Relaxed structures from a DFT study of a vacancy of Sn beside a vacancy of S in free-standing monolayer 1T-SnS2

They can include metastable forms and reference structures, such as a clean host or a free molecule. Learned potentials proposed many of the starting structures, and made any amorphous part.

A slab (S71Sn35, charge +2), relaxed in r2SCAN+rVV10:
106
Lattice="21.931 0 0 -10.9655 18.9928 0 0 0 19" pbc="T T F"
S 16.293 1.124 7.828
S 3.809 4.298 7.815
S 18.112 4.305 7.791
S -0.016 4.156 7.863
S -1.843 7.391 7.932
S 1.847 7.393 7.929
S 5.503 1.027 8.016
S 9.122 1.045 8.043
S 12.736 1.059 7.998
S 7.342 4.219 7.998
S 10.937 4.231 8.016
S 14.537 4.26 7.958
S 5.519 7.422 7.971
S 9.145 7.396 8.016
S 12.765 7.409 8.02
S 16.405 7.429 7.973
S -3.657 10.563 8.03
S 0.009 10.561 8.005
S 3.676 10.57 8.014
S 7.329 10.561 8.016
S 9.2 13.649 7.964
S 1.846 13.725 8.035
S 5.525 13.738 8.033
S -0.005 16.879 8.048
S 3.669 16.889 8.004
S 7.424 16.9 8.044
S 1.795 1.028 8.083
S 10.98 10.553 8.053
S 14.609 10.572 8.056
S -5.491 13.723 8.1
S -1.824 13.718 8.056
S 12.784 13.748 8.129
S -3.675 16.87 8.074
S 20.193 0.996 8.2
S -7.403 16.823 8.162
S 10.95 17.303 8.663
Sn 2.028 3.202 9.09
Sn 19.885 3.233 9.1
Sn 18.11 0.188 9.175
Sn 0.001 6.307 9.337
Sn 14.559 0.019 9.432
Sn 5.532 3.165 9.445
Sn 16.341 3.229 9.386
Sn 3.682 6.349 9.385
Sn 18.244 6.364 9.381
Sn 1.829 9.49 9.449
Sn 9.156 15.619 9.39
Sn 7.302 -0.001 9.521
Sn 10.94 0.001 9.505
Sn 3.62 0.065 9.46
Sn 9.134 3.163 9.499
Sn 12.743 3.178 9.468
Sn 7.316 6.335 9.465
Sn 10.951 6.331 9.499
Sn 14.587 6.356 9.46
Sn -5.473 9.491 9.491
Sn -1.814 9.489 9.458
Sn 5.485 9.492 9.474
Sn 9.137 9.478 9.498
Sn 12.797 9.478 9.523
Sn 7.298 12.623 9.49
Sn -3.632 12.652 9.532
Sn 0.01 12.658 9.506
Sn 3.656 12.666 9.498
Sn -1.819 15.821 9.531
Sn 1.826 15.827 9.501
Sn 5.485 15.853 9.472
Sn -7.263 12.612 9.568
Sn 11.001 12.594 9.557
Sn -5.454 15.826 9.574
Sn -9.028 15.686 9.728
S 11.006 18.301 10.501
S 1.79 5.135 10.74
S 18.221 2.168 10.781
S -1.817 5.133 10.751
S 5.598 18.027 10.833
S 14.613 2.121 10.893
S 3.62 2.202 10.869
S 5.458 5.283 10.891
S 12.792 5.278 10.947
S 16.451 5.285 10.873
S -3.625 8.387 10.919
S 0.005 8.364 10.88
S 3.637 8.405 10.91
S 7.298 8.444 10.949
S 7.368 14.835 10.944
S 7.294 2.122 10.968
S 10.96 2.114 10.967
S 9.12 5.282 10.958
S 10.955 8.441 10.978
S 14.632 8.429 10.964
S -5.443 11.556 11.007
S -1.801 11.57 10.968
S 1.841 11.586 10.952
S 5.488 11.615 10.964
S 9.123 11.615 10.971
S 12.81 11.582 11.024
S -3.628 14.759 11.016
S 0.026 14.765 10.982
S 3.697 14.799 10.958
S 10.917 14.757 11.037
S -1.833 17.936 10.99
S 1.856 17.946 10.954
S -5.541 17.955 10.986
S -7.225 14.681 11.115
S -9.049 17.861 11.209

A slab (S71Sn35, charge +2), relaxed in r2SCAN+rVV10:
106
Lattice="21.931 0 0 -10.9655 18.9928 0 0 0 19" pbc="T T F"
S 3.8 4.347 7.52
S -0.061 4.502 7.562
S 5.352 0.982 7.801
S 0.978 1.341 7.775
S 7.331 4.217 7.8
S 18.197 4.203 7.767
S -1.893 7.494 7.811
S 1.858 7.521 7.759
S 5.538 7.487 7.824
S 9.109 1.035 7.896
S 10.979 4.21 7.913
S 14.636 4.172 7.948
S 9.154 7.418 7.92
S 12.786 7.386 7.944
S 16.417 7.39 7.889
S -3.69 10.591 7.937
S -0.006 10.619 7.909
S 3.698 10.65 7.945
S -3.69 16.865 7.942
S 12.821 1.03 7.999
S 14.604 10.532 7.981
S 7.36 10.663 8.035
S -5.524 13.702 7.991
S -1.842 13.74 7.968
S 1.857 13.763 8.015
S -7.38 16.782 7.961
S 0.012 16.881 7.987
S 10.948 10.59 8.056
S 12.759 13.618 8.051
S 5.553 13.808 8.138
S 3.733 16.881 8.13
S 16.59 0.926 8.209
S 9.201 13.938 8.32
S 7.463 16.977 8.407
Sn 1.918 3.415 8.739
S 11.237 17.285 8.727
Sn -1.831 3.381 9.065
S -0.501 1.318 9.23
Sn 5.459 3.158 9.166
Sn 3.681 6.428 9.181
Sn 0 6.473 9.167
Sn 9.119 3.162 9.328
Sn 7.306 6.332 9.302
Sn -3.672 6.372 9.294
Sn 1.843 9.569 9.34
Sn -7.361 18.899 9.337
Sn -3.695 18.987 9.342
Sn 10.933 0 9.424
Sn 16.453 3.122 9.431
Sn 12.782 3.157 9.421
Sn 10.955 6.314 9.388
Sn 14.614 6.303 9.385
Sn -1.839 9.549 9.36
Sn 5.5 9.543 9.403
Sn 16.448 9.477 9.412
Sn -3.655 12.667 9.436
Sn 0.002 12.693 9.43
Sn -5.468 15.803 9.434
Sn -1.828 15.836 9.437
Sn 9.131 9.482 9.473
Sn 12.785 9.46 9.462
Sn 14.643 12.579 9.492
Sn 3.665 12.693 9.503
Sn 12.872 15.587 9.539
Sn 1.823 15.841 9.513
Sn 14.587 0 9.556
Sn 10.943 12.621 9.63
Sn 7.326 12.692 9.622
Sn 5.48 15.821 9.698
Sn 9.131 15.896 10.072
Sn 7.233 18.856 10.07
S -9.615 18.016 10.408
S 3.363 2.149 10.465
S 1.794 5.187 10.51
S 7.175 2.118 10.738
S 5.386 5.23 10.658
S -1.744 5.263 10.668
S 18.508 2.225 10.82
S 9.076 5.247 10.807
S 16.518 5.263 10.813
S -3.624 8.407 10.83
S 0.016 8.43 10.766
S 3.628 8.4 10.779
S 10.9 2.119 10.856
S 14.618 2.146 10.947
S 12.787 5.263 10.866
S 7.269 8.382 10.855
S 10.956 8.386 10.909
S 14.646 8.389 10.882
S -5.451 11.565 10.923
S -1.826 11.603 10.882
S 1.808 11.592 10.895
S -3.664 14.787 10.908
S -0.035 14.778 10.93
S -5.605 17.972 10.852
S -1.916 17.966 10.868
S 9.127 11.538 11.048
S 12.835 11.543 10.987
S 5.448 11.56 10.972
S -7.235 14.734 10.988
S 3.594 14.749 11.039
S 1.738 17.958 10.963
S 7.224 14.683 11.236
S 11.115 14.706 11.178
S 5.275 17.914 11.237
S 8.984 17.902 11.48

A slab (S71Sn35), relaxed in r2SCAN+rVV10:
106
Lattice="21.931 0 0 -10.9655 18.9928 0 0 0 19" pbc="T T F"
S 20.005 1.164 7.451
S 18.096 4.389 7.629
S 16.379 1.043 7.756
S 0.104 4.197 7.809
S 3.794 4.241 7.948
S 14.564 4.244 7.892
S -1.837 7.44 7.867
S 1.866 7.382 7.94
S 16.393 7.477 7.938
S 7.37 16.718 7.859
S 3.639 16.849 7.921
S 12.762 1.045 7.959
S 10.95 4.221 8.011
S 5.513 7.39 8.003
S 9.148 7.392 8.037
S 12.775 7.421 8.019
S 3.663 10.537 8.006
S 7.322 10.53 8.035
S -3.685 10.605 8.026
S -0.002 10.567 7.986
S 1.817 13.703 8.002
S 5.494 13.669 7.997
S -0.032 16.871 8.025
S 9.098 1.038 8.075
S 7.326 4.194 8.066
S 10.982 10.582 8.106
S 14.578 10.644 8.101
S 9.174 13.627 8.055
S -1.86 13.732 8.065
S -3.725 16.876 8.146
S 5.38 1.008 8.232
S -5.534 13.787 8.175
S 12.735 13.909 8.312
S -7.451 16.925 8.365
S 1.579 1.004 8.566
S 10.766 17.318 8.656
Sn 19.934 3.198 8.751
Sn 18.428 0.021 8.98
Sn 16.441 3.145 9.232
Sn 2.034 3.199 9.31
Sn -0.022 6.307 9.294
Sn 18.256 6.361 9.296
Sn 3.706 18.986 9.344
Sn 12.807 3.153 9.418
Sn 3.683 6.332 9.435
Sn 14.622 6.33 9.412
Sn -1.837 9.504 9.425
Sn 1.815 9.484 9.44
Sn 1.824 15.827 9.449
Sn 5.479 15.84 9.379
Sn 9.165 3.152 9.519
Sn 7.33 6.32 9.496
Sn 10.978 6.323 9.491
Sn -5.495 9.525 9.488
Sn 5.482 9.478 9.484
Sn 9.148 9.486 9.524
Sn 12.799 9.499 9.547
Sn 7.291 12.616 9.503
Sn -0.012 12.666 9.486
Sn 3.645 12.656 9.467
Sn 9.073 15.668 9.492
Sn -1.846 15.836 9.545
Sn 0.013 18.985 9.48
Sn 5.543 3.128 9.584
Sn -7.328 12.709 9.645
Sn -3.675 12.685 9.557
Sn 10.987 12.657 9.639
Sn -3.681 18.987 9.6
Sn -5.526 15.873 9.709
Sn 3.495 0.016 9.899
Sn -9.146 15.948 10.037
S 9.638 18.065 10.301
S 18.451 2.093 10.516
S -1.834 5.093 10.584
S 5.688 18.006 10.692
S 14.721 2.105 10.804
S 1.75 5.188 10.812
S 16.502 5.213 10.764
S -0.017 8.366 10.848
S 11.035 2.108 10.943
S 12.839 5.252 10.907
S -3.63 8.374 10.868
S 3.622 8.405 10.923
S 14.648 8.397 10.948
S 1.824 11.583 10.928
S 3.676 14.795 10.895
S 7.243 14.774 10.947
S 1.923 17.948 10.884
S 7.381 2.136 11.049
S 5.479 5.307 10.954
S 9.164 5.279 10.969
S 7.301 8.431 10.964
S 10.97 8.415 10.987
S -5.456 11.558 11.025
S -1.812 11.57 10.951
S 5.455 11.586 10.956
S 9.096 11.583 11.013
S 0.03 14.768 10.956
S -1.757 17.942 11.001
S 3.681 2.276 11.107
S 12.79 11.564 11.084
S 10.805 14.744 11.148
S -3.62 14.76 11.061
S -7.253 14.683 11.232
S -5.393 17.968 11.162
S -8.9 17.839 11.549

A slab (S71Sn35), relaxed in r2SCAN+rVV10:
106
Lattice="21.931 0 0 -10.9655 18.9928 0 0 0 19" pbc="T T F"
S 2.024 1.139 7.722
S 3.821 4.372 7.83
S 9.088 13.618 7.945
S 10.94 16.827 7.876
S -7.279 16.857 7.904
S 5.548 1.06 7.972
S 7.373 4.243 8.021
S 1.822 7.386 8.033
S 5.52 7.437 8.036
S -5.451 13.693 8.027
S 12.797 13.711 8.019
S -3.619 16.857 8.019
S 9.187 1.057 8.067
S -0.112 4.105 8.109
S 10.996 4.222 8.103
S -1.839 7.319 8.134
S 16.471 7.343 8.134
S 9.164 7.399 8.066
S 12.811 7.38 8.102
S -3.635 10.51 8.099
S -0.002 10.529 8.094
S 10.975 10.544 8.056
S 14.638 10.529 8.076
S 3.661 10.558 8.084
S 7.306 10.556 8.068
S -1.805 13.693 8.083
S 1.835 13.72 8.114
S 5.477 13.743 8.097
S 0.033 16.874 8.111
S 12.834 1.05 8.158
S 18.279 4.126 8.214
S 14.637 4.199 8.171
S 3.676 16.911 8.198
S 7.289 17.078 8.231
S 16.527 1.031 8.315
Sn 2.046 3.154 9.025
Sn 9.245 15.771 9.201
Sn 5.524 3.138 9.419
Sn -9.201 15.988 9.403
Sn -7.442 18.982 9.354
S 21.161 0.996 9.516
Sn 9.133 3.162 9.536
Sn 0.043 6.286 9.523
Sn 3.694 6.341 9.46
Sn 7.327 6.338 9.508
Sn 1.833 9.481 9.536
Sn 5.505 9.503 9.539
Sn 9.152 9.514 9.53
Sn 12.797 9.526 9.545
Sn -7.318 12.708 9.494
Sn -3.668 12.669 9.536
Sn 7.331 12.667 9.528
Sn 10.999 12.696 9.481
Sn -1.854 15.822 9.536
Sn -5.529 15.855 9.461
Sn -3.685 18.981 9.474
Sn 12.76 3.172 9.615
Sn 10.965 6.345 9.559
Sn 18.271 6.332 9.633
Sn 14.606 6.357 9.599
Sn -5.482 9.51 9.565
Sn -1.818 9.483 9.578
Sn 3.652 12.649 9.564
Sn -0.008 12.65 9.567
Sn 1.809 15.808 9.609
Sn 5.486 15.79 9.615
Sn -0.031 18.982 9.575
Sn 16.379 3.193 9.712
Sn 3.588 18.984 9.695
Sn 19.999 3.181 9.752
Sn 7.098 18.945 9.991
S 3.578 2.17 10.79
S 1.859 5.12 10.815
S 5.488 5.253 10.917
S -7.343 14.795 10.901
S 10.903 14.845 10.888
S 7.427 14.86 10.928
S -9.048 17.935 10.894
S -5.513 17.978 10.878
S 9.388 18.658 10.873
S 7.289 2.12 10.96
S 10.933 2.109 11.044
S 9.135 5.283 11
S 0.023 8.389 11.008
S 3.661 8.41 10.98
S 7.325 8.443 10.995
S 10.97 8.459 11.01
S 14.617 8.468 11.037
S -5.487 11.613 10.997
S -1.832 11.594 11.024
S 1.828 11.578 11.021
S 5.505 11.622 11.011
S 9.164 11.636 10.973
S 12.786 11.638 10.985
S -3.685 14.783 10.973
S -0.024 14.756 11.037
S -1.858 17.937 10.996
S 14.555 2.112 11.139
S -1.766 5.24 11.12
S 12.785 5.292 11.058
S 16.43 5.325 11.108
S -3.639 8.431 11.06
S 3.653 14.738 11.063
S 1.772 17.918 11.098
S 18.139 2.188 11.247
S 5.351 17.84 11.278

A slab (S71Sn35), relaxed in r2SCAN+rVV10:
106
Lattice="21.931 0 0 -10.9655 18.9928 0 0 0 19" pbc="T T F"
S -0.068 4.31 7.741
S 18.032 4.373 7.712
S 20.02 1.102 7.784
S 16.422 1.044 7.948
S 1.857 7.378 7.946
S -1.878 7.454 7.899
S 12.764 1.056 8.02
S 14.53 4.246 7.965
S 12.744 7.419 8.037
S 16.373 7.463 7.967
S 3.667 10.55 8.014
S -3.687 10.59 8.038
S 0.003 10.565 7.993
S 1.834 13.713 8.032
S 5.503 13.73 8.043
S 3.654 16.862 8.002
S 7.348 16.854 8.021
S 9.114 1.033 8.102
S 3.635 4.089 8.126
S 7.262 4.169 8.126
S 10.916 4.223 8.055
S 5.473 7.346 8.053
S 9.109 7.387 8.07
S 7.324 10.574 8.062
S 10.955 10.591 8.089
S 14.601 10.59 8.077
S -5.49 13.746 8.143
S -1.832 13.725 8.077
S 12.83 13.72 8.11
S 9.205 13.828 8.147
S -0.011 16.871 8.066
S -3.659 16.883 8.185
S 11.088 16.974 8.156
S 5.423 0.963 8.27
S -7.274 16.991 8.314
Sn 19.892 3.256 8.858
S -10.307 18.767 9.068
Sn -0.034 6.304 9.3
Sn 18.231 6.361 9.345
Sn 14.652 0.005 9.445
Sn 18.411 0.038 9.41
Sn 16.398 3.157 9.357
Sn -1.828 9.487 9.441
Sn 1.823 9.472 9.446
Sn 1.686 3.051 9.498
Sn 12.78 3.169 9.486
Sn 3.611 6.279 9.487
Sn 7.284 6.32 9.544
Sn 10.941 6.337 9.521
Sn 14.589 6.34 9.454
Sn 5.465 9.487 9.499
Sn 9.12 9.507 9.536
Sn 12.771 9.504 9.534
Sn 16.434 9.495 9.507
Sn 0.026 12.645 9.498
Sn 3.671 12.664 9.494
Sn 7.308 12.696 9.531
Sn 1.861 15.828 9.498
Sn 5.506 15.875 9.499
Sn 0.039 18.988 9.526
Sn 9.141 3.165 9.559
Sn -7.295 12.632 9.594
Sn -3.626 12.639 9.552
Sn 10.947 12.684 9.586
Sn -9.065 15.73 9.601
Sn -1.778 15.806 9.577
Sn 5.465 3.148 9.659
Sn -5.416 15.779 9.67
Sn 9.101 15.958 9.689
Sn -3.569 18.985 9.652
Sn -7.054 18.922 10.017
S 18.368 2.244 10.71
S -1.848 5.143 10.658
S 16.449 5.276 10.837
S -9.353 18.164 10.849
S 14.641 2.141 10.909
S 1.721 5.242 10.868
S -3.651 8.396 10.905
S -0.022 8.373 10.857
S 3.617 8.406 10.934
S 1.836 11.571 10.943
S 5.491 18.004 10.895
S 10.994 2.113 10.989
S 5.444 5.297 11.029
S 9.126 5.287 11.009
S 12.786 5.288 10.953
S 7.286 8.447 10.988
S 10.948 8.449 10.996
S 14.609 8.433 10.965
S -5.464 11.58 11.025
S -1.798 11.557 10.965
S 5.468 11.587 10.969
S 9.122 11.62 11.017
S 12.785 11.609 11.032
S 0.048 14.743 10.992
S 3.673 14.776 10.958
S 7.274 14.752 11.021
S 1.862 17.943 10.955
S 8.979 17.965 11.049
S 7.371 2.107 11.078
S -3.587 14.708 11.072
S -7.288 14.761 11.117
S 11.027 14.823 11.06
S -1.747 17.916 11.057
S 3.794 2.065 11.219
S -5.293 17.805 11.288

A slab (S71Sn35, charge +1, net moment 1 μB), relaxed in r2SCAN+rVV10:
106
Lattice="21.931 0 0 -10.9655 18.9928 0 0 0 19" pbc="T T F"
S 3.81 4.325 7.615
S -0.034 4.447 7.665
S 18.236 4.174 7.845
S 1.859 7.488 7.818
S 5.355 0.984 7.942
S 1.021 1.291 7.932
S 7.342 4.212 7.877
S 16.431 7.379 7.937
S -1.88 7.463 7.865
S 5.538 7.465 7.872
S -0.007 10.596 7.945
S 9.116 1.037 7.964
S 12.821 1.03 8.043
S 10.99 4.208 7.969
S 14.646 4.172 7.998
S 9.164 7.413 7.961
S 12.798 7.387 7.986
S 14.609 10.55 8.02
S -3.683 10.579 7.97
S 3.687 10.621 7.972
S 7.347 10.628 8.044
S -5.513 13.709 8.022
S -1.84 13.73 8.003
S 1.842 13.746 8.04
S -7.347 16.863 8.038
S -3.683 16.866 8.002
S 0.005 16.875 8.029
S 10.965 10.593 8.073
S 12.775 13.701 8.118
S 5.517 13.775 8.122
S 3.698 16.872 8.147
S 16.574 0.936 8.226
S 9.163 13.844 8.242
S 7.357 16.967 8.335
S 10.977 16.955 8.373
Sn 1.952 3.379 8.863
Sn -1.807 3.315 9.173
Sn 0.005 6.44 9.236
Sn 3.691 6.411 9.245
Sn 5.485 3.151 9.275
Sn -3.661 6.352 9.348
S -0.482 1.229 9.35
Sn 9.135 3.163 9.399
Sn 7.322 6.337 9.357
Sn 10.969 6.324 9.434
Sn 14.622 6.309 9.429
Sn -1.84 9.535 9.398
Sn 1.842 9.549 9.378
Sn 5.505 9.534 9.433
Sn 16.443 9.49 9.446
Sn -3.682 18.981 9.423
Sn 16.461 3.114 9.482
Sn 12.793 3.155 9.471
Sn 9.145 9.502 9.493
Sn 12.791 9.486 9.492
Sn 14.617 12.635 9.529
Sn -3.666 12.667 9.467
Sn -0.004 12.68 9.462
Sn 3.663 12.678 9.515
Sn -5.495 15.802 9.481
Sn -1.838 15.828 9.479
Sn 1.818 15.828 9.541
Sn -0.025 18.984 9.474
Sn 7.33 12.691 9.603
Sn 10.956 12.668 9.625
Sn 12.793 15.768 9.612
Sn -7.33 18.876 9.57
Sn 3.622 18.977 9.587
Sn 5.482 15.799 9.679
Sn 9.182 15.915 9.873
Sn 7.216 18.825 10.045
S 3.431 2.191 10.603
S 1.807 5.191 10.597
S -1.74 5.242 10.739
S 5.416 5.251 10.732
S 7.227 2.125 10.829
S 0.015 8.42 10.811
S 3.635 8.399 10.822
S -9.293 17.993 10.783
S 10.924 2.117 10.911
S 18.471 2.189 10.877
S 9.101 5.26 10.862
S 12.8 5.267 10.912
S 16.518 5.261 10.863
S -3.623 8.402 10.867
S 7.285 8.393 10.889
S 10.965 8.398 10.938
S 14.65 8.397 10.917
S -5.458 11.572 10.948
S -1.828 11.592 10.912
S 1.809 11.581 10.921
S -3.661 14.773 10.944
S -1.88 17.955 10.925
S 14.621 2.134 10.988
S 9.133 11.547 11.043
S 5.454 11.559 10.979
S 12.823 11.553 11.012
S 3.599 14.735 11.046
S -7.261 14.75 11.007
S -0.033 14.764 10.963
S -5.487 17.949 10.968
S 1.746 17.945 11.001
S 7.258 14.701 11.16
S 11.038 14.707 11.179
S 5.271 17.894 11.24
S 8.984 17.864 11.385

A slab (S71Sn35, charge +1, net moment 1 μB), relaxed in r2SCAN+rVV10:
106
Lattice="21.931 0 0 -10.9655 18.9928 0 0 0 19" pbc="T T F"
S 3.809 4.318 7.628
S -0.027 4.439 7.679
S 18.244 4.166 7.844
S 1.86 7.477 7.828
S 5.354 0.981 7.943
S 1.03 1.284 7.942
S 7.34 4.206 7.878
S 9.163 7.403 7.949
S 16.438 7.37 7.928
S -1.874 7.452 7.871
S 5.536 7.454 7.874
S -0.005 10.584 7.942
S 9.113 1.033 7.953
S 12.82 1.026 8.024
S 10.988 4.202 7.958
S 14.648 4.167 7.984
S 12.8 7.378 7.969
S 14.614 10.541 8.001
S -3.678 10.569 7.962
S 3.686 10.608 7.963
S 7.347 10.618 8.025
S 10.966 10.584 8.048
S -5.509 13.704 8.005
S -1.838 13.722 7.988
S 1.842 13.736 8.02
S -7.345 16.863 8.028
S -3.683 16.863 7.989
S 0.004 16.869 8.008
S 12.78 13.696 8.095
S 5.518 13.768 8.096
S 3.699 16.869 8.12
S 16.576 0.933 8.21
S 9.167 13.842 8.217
S 7.362 16.966 8.314
S 10.98 16.952 8.358
Sn 1.955 3.372 8.879
Sn -1.804 3.306 9.18
Sn 5.487 3.145 9.282
Sn -3.659 6.344 9.348
Sn 0.007 6.432 9.25
Sn 3.693 6.405 9.258
S -0.474 1.222 9.362
Sn 9.136 3.157 9.394
Sn 7.324 6.331 9.356
Sn 10.97 6.318 9.42
Sn 14.624 6.303 9.415
Sn -1.838 9.527 9.398
Sn 1.844 9.542 9.38
Sn 5.508 9.528 9.424
Sn 16.445 9.483 9.434
Sn -0.002 12.674 9.449
Sn -3.681 18.975 9.416
Sn 12.794 3.149 9.456
Sn 16.46 3.107 9.47
Sn 9.147 9.496 9.474
Sn 12.792 9.479 9.47
Sn 14.619 12.628 9.507
Sn -3.664 12.66 9.454
Sn 3.666 12.673 9.495
Sn -5.493 15.796 9.467
Sn -1.836 15.822 9.462
Sn 1.82 15.822 9.516
Sn -0.024 18.979 9.456
Sn 7.333 12.685 9.577
Sn 10.958 12.661 9.597
Sn 12.795 15.761 9.594
Sn -7.329 18.87 9.57
Sn 3.624 18.972 9.564
Sn 5.485 15.794 9.65
Sn 9.185 15.911 9.856
Sn 7.217 18.817 10.033
S 3.435 2.182 10.615
S 1.81 5.186 10.613
S -1.743 5.233 10.747
S 5.423 5.246 10.74
S 7.234 2.116 10.829
S 0.016 8.418 10.817
S 3.64 8.399 10.826
S -9.293 17.981 10.776
S 10.928 2.109 10.899
S 18.465 2.177 10.872
S 9.107 5.255 10.856
S 12.801 5.261 10.897
S 16.515 5.252 10.855
S -3.626 8.397 10.863
S 7.291 8.392 10.88
S 10.968 8.394 10.92
S 14.648 8.391 10.901
S -5.459 11.567 10.932
S -1.827 11.59 10.903
S 1.813 11.581 10.911
S -3.658 14.767 10.929
S -0.028 14.761 10.944
S -1.875 17.947 10.91
S 14.619 2.126 10.972
S 9.136 11.544 11.017
S 12.823 11.547 10.987
S 5.459 11.559 10.961
S -7.26 14.74 10.989
S 3.602 14.732 11.021
S -5.484 17.938 10.962
S 1.748 17.938 10.978
S 7.258 14.695 11.133
S 11.04 14.697 11.156
S 5.269 17.885 11.218
S 8.983 17.853 11.372

A slab (S71Sn35, charge +1, net moment 1 μB), relaxed in r2SCAN+rVV10:
106
Lattice="21.931 0 0 -10.9655 18.9928 0 0 0 19" pbc="T T F"
S 20.022 1.165 7.544
S 18.12 4.386 7.741
S 16.366 1.057 7.812
S 7.355 16.71 7.9
S 12.762 1.048 8.041
S 0.159 4.133 8.046
S 14.569 4.248 7.977
S -1.812 7.415 8.009
S 16.407 7.472 8.035
S 3.629 16.844 7.99
S 10.953 4.223 8.11
S 1.864 7.336 8.121
S 5.493 7.352 8.148
S 9.144 7.382 8.139
S 12.778 7.416 8.099
S 0.002 10.544 8.11
S 3.65 10.507 8.123
S 7.307 10.505 8.12
S -3.677 10.598 8.125
S 5.479 13.649 8.067
S 9.155 13.62 8.093
S 1.809 13.688 8.096
S -0.033 16.872 8.119
S 9.11 1.047 8.179
S 3.746 4.174 8.174
S 7.322 4.196 8.201
S 10.979 10.571 8.158
S 14.587 10.641 8.164
S -1.858 13.729 8.159
S -5.532 13.793 8.242
S -3.71 16.899 8.245
S 5.414 1.039 8.345
S 12.747 13.888 8.295
S -7.41 16.992 8.41
S 10.772 17.285 8.633
Sn 19.933 3.183 8.887
Sn 18.392 0.021 9.005
S 1.421 0.932 9.112
Sn 16.442 3.149 9.316
Sn -3.675 6.361 9.417
Sn 5.464 15.825 9.435
Sn 3.705 18.983 9.412
Sn 12.82 3.156 9.508
Sn -0.027 6.297 9.487
Sn 14.627 6.334 9.5
Sn -1.836 9.498 9.549
Sn 9.031 15.647 9.537
Sn 1.826 15.818 9.535
Sn 2.032 3.204 9.642
Sn 9.193 3.161 9.634
Sn 3.684 6.329 9.625
Sn 7.344 6.331 9.629
Sn 10.989 6.329 9.587
Sn -5.498 9.528 9.576
Sn 1.813 9.476 9.586
Sn 5.478 9.47 9.6
Sn 9.15 9.487 9.606
Sn 12.802 9.5 9.609
Sn 3.639 12.644 9.561
Sn 7.277 12.599 9.569
Sn -3.667 12.678 9.644
Sn -0.01 12.656 9.592
Sn -1.829 15.826 9.643
Sn 0.037 18.985 9.576
Sn 7.349 -0.002 9.717
Sn -7.336 12.712 9.692
Sn 10.978 12.652 9.657
Sn 5.583 3.16 9.752
Sn -5.502 15.857 9.764
Sn -9.186 15.934 9.922
Sn 3.696 0.03 9.984
S 9.661 17.993 10.308
S 18.45 2.051 10.604
S -1.856 5.088 10.737
S 5.703 17.996 10.741
S 14.733 2.094 10.884
S 16.498 5.205 10.865
S 11.058 2.104 11.044
S 12.849 5.256 10.999
S -3.646 8.39 10.981
S -0.024 8.374 11.003
S 14.642 8.411 11.029
S 1.825 11.59 11.046
S 5.459 11.589 11.05
S 3.68 14.794 10.975
S 7.232 14.76 11.009
S 1.938 17.942 10.97
S 1.759 5.213 11.066
S 5.506 5.318 11.123
S 9.182 5.283 11.085
S 3.631 8.416 11.076
S 7.315 8.446 11.076
S 10.98 8.435 11.068
S -5.483 11.597 11.101
S -1.819 11.577 11.059
S 9.107 11.602 11.071
S 12.785 11.598 11.124
S -3.631 14.761 11.145
S 0.033 14.766 11.055
S 10.829 14.761 11.148
S -1.739 17.933 11.11
S 7.418 2.12 11.176
S 3.777 2.231 11.299
S -7.32 14.779 11.251
S -5.367 17.935 11.28
S -9.041 17.979 11.456

A slab (S71Sn35, charge +1, net moment 1 μB), relaxed in HSE06:
106
Lattice="21.9573 0 0 -10.9787 19.0156 0 0 0 19" pbc="T T F"
S 3.825 4.33 7.615
S -0.042 4.484 7.658
S 18.247 4.191 7.845
S 1.869 7.5 7.834
S 0.96 1.349 7.901
S 7.355 4.214 7.895
S -1.886 7.48 7.884
S 5.55 7.47 7.888
S 5.388 0.969 7.963
S 9.136 1.037 7.98
S 11.002 4.215 7.986
S 14.66 4.182 8.01
S 9.177 7.42 7.977
S 12.814 7.397 8.003
S 16.449 7.394 7.954
S -3.684 10.589 7.994
S -0.003 10.604 7.966
S 3.696 10.629 7.984
S 14.631 10.562 8.039
S -5.508 13.718 8.042
S -1.835 13.74 8.021
S 1.848 13.756 8.047
S -3.674 16.882 8.022
S 0.01 16.892 8.038
S 12.832 1.033 8.05
S 7.361 10.638 8.054
S 10.983 10.606 8.086
S 12.803 13.715 8.13
S 5.529 13.79 8.124
S -7.325 16.877 8.056
S 3.706 16.891 8.148
S 16.579 0.935 8.234
S 9.183 13.869 8.255
S 7.371 17.003 8.351
S 11.007 16.977 8.387
Sn 1.952 3.394 8.824
Sn -1.82 3.352 9.145
Sn 3.701 6.417 9.244
Sn 0.007 6.453 9.23
S -0.522 1.281 9.325
Sn 5.497 3.145 9.271
Sn -3.671 6.367 9.349
Sn 9.15 3.164 9.403
Sn 7.334 6.342 9.359
Sn 10.983 6.332 9.435
Sn 14.639 6.316 9.43
Sn -1.839 9.545 9.406
Sn 5.518 9.545 9.431
Sn 1.852 9.56 9.381
Sn -3.666 19 9.428
Sn 16.473 3.11 9.474
Sn 12.808 3.159 9.469
Sn 9.159 9.513 9.49
Sn 12.808 9.497 9.493
Sn 16.464 9.502 9.454
Sn 14.641 12.648 9.533
Sn -3.662 12.677 9.474
Sn 0.005 12.692 9.461
Sn 3.675 12.693 9.505
Sn -5.483 15.809 9.484
Sn -1.827 15.842 9.479
Sn 1.828 15.845 9.528
Sn -0.017 19.006 9.469
Sn 7.345 12.708 9.592
Sn 10.974 12.685 9.621
Sn 12.825 15.781 9.606
Sn -7.292 18.877 9.59
Sn 3.627 19.002 9.571
Sn 5.494 15.817 9.663
Sn 9.2 15.941 9.878
Sn 7.216 18.842 10.063
S 3.434 2.184 10.554
S 1.811 5.181 10.566
S -1.749 5.252 10.72
S 5.422 5.25 10.713
S -9.304 18.026 10.721
S 7.243 2.124 10.817
S 18.483 2.185 10.843
S 9.114 5.266 10.849
S 16.539 5.261 10.842
S 0.021 8.424 10.798
S 3.646 8.407 10.807
S 10.941 2.117 10.896
S 12.815 5.273 10.896
S -3.629 8.413 10.859
S 7.298 8.404 10.872
S 10.98 8.41 10.922
S 14.667 8.405 10.904
S -5.462 11.586 10.94
S -1.821 11.603 10.903
S 1.821 11.594 10.904
S -3.652 14.784 10.935
S -0.019 14.779 10.944
S -1.865 17.971 10.912
S 14.633 2.134 10.967
S 5.468 11.576 10.955
S 9.147 11.565 11.02
S 12.84 11.568 10.996
S -7.261 14.767 10.994
S 3.61 14.751 11.018
S -5.464 17.956 10.972
S 1.757 17.963 10.975
S 7.266 14.72 11.132
S 11.062 14.727 11.159
S 5.266 17.907 11.222
S 8.989 17.878 11.385
